Relaxed crystal structures

K4CrS4 (P-421c), relaxed in PBE:
{"group": "P-42_1c", "cell": {"a": 8.495, "c": 7.532}, "sites": [["Cr", "2a", 0, 0, 0], ["S", "8e", 0.0749, 0.2037, 0.1624], ["K", "8e", 0.4138, 0.2036, 0.9636]]}

Cs4CrS4 (P-421c), relaxed in PBE:
{"group": "P-42_1c", "cell": {"a": 9.224, "c": 8.141}, "sites": [["Cr", "2a", 0, 0, 0], ["S", "8e", 0.0671, 0.1879, 0.1509], ["Cs", "8e", 0.4106, 0.2059, 0.9607]]}

Cs5CrS4 (P42/nmc), relaxed in PBE:
{"group": "P4_2/nmc", "origin": 2, "cell": {"a": 9.749, "c": 8.781}, "sites": [["Cs", "2a", 0.75, 0.25, 0.75], ["Cs", "8g", 0.25, 0.0568, 0.5451], ["Cr", "2b", 0.75, 0.25, 0.25], ["S", "8g", 0.25, 0.5654, 0.9157]]}

Cs4CrS4 (I-43m), relaxed in PBE:
{"group": "I-43m", "cell": {"a": 10.596}, "sites": [["Cr", "2a", 0, 0, 0], ["S", "8c", 0.12, 0.12, 0.12], ["Cs", "8c", 0.8049, 0.8049, 0.8049]]}

Cs4CrS4 (R3c), relaxed in PBE:
{"group": "R3c", "cell": {"a": 12.036, "c": 18.245}, "sites": [["Cr", "6a", 0, 0, 0], ["S", "6a", 0, 0, 0.12], ["Cs", "6a", 0, 0, 0.8039], ["S", "18b", 0.8158, -0.1557, 0.9564], ["Cs", "18b", 0.2737, -0.0346, 0.1306]]}

Cs4CrS5 (Cc), relaxed in PBE:
{"group": "Cc", "cell": {"a": 13.927, "b": 12.795, "c": 9.326, "beta": 96.5}, "sites": [["Cr", "4a", 0, 0.2647, 0], ["S", "4a", 0.8931, 0.1439, 0.0245], ["S", "4a", 0.0713, 0.3111, 0.2104], ["S", "4a", 0.9352, 0.4004, 0.8844], ["S", "4a", 0.1239, 0.2066, 0.8873], ["S", "4a", 0.0726, 0.1644, 0.6739], ["Cs", "4a", 0.8209, 0.3872, 0.2046], ["Cs", "4a", 0.3121, 0.2893, 0.1707], ["Cs", "4a", 1.0983, 0.4238, 0.5886], ["Cs", "4a", 0.0232, 0.9425, 0.8478]]}

Rb4CrS4 (P-421c), relaxed in PBE:
{"group": "P-42_1c", "cell": {"a": 8.82, "c": 7.829}, "sites": [["Cr", "2a", 0, 0, 0], ["S", "8e", 0.0716, 0.1961, 0.157], ["Rb", "8e", 0.4138, 0.2047, 0.9635]]}
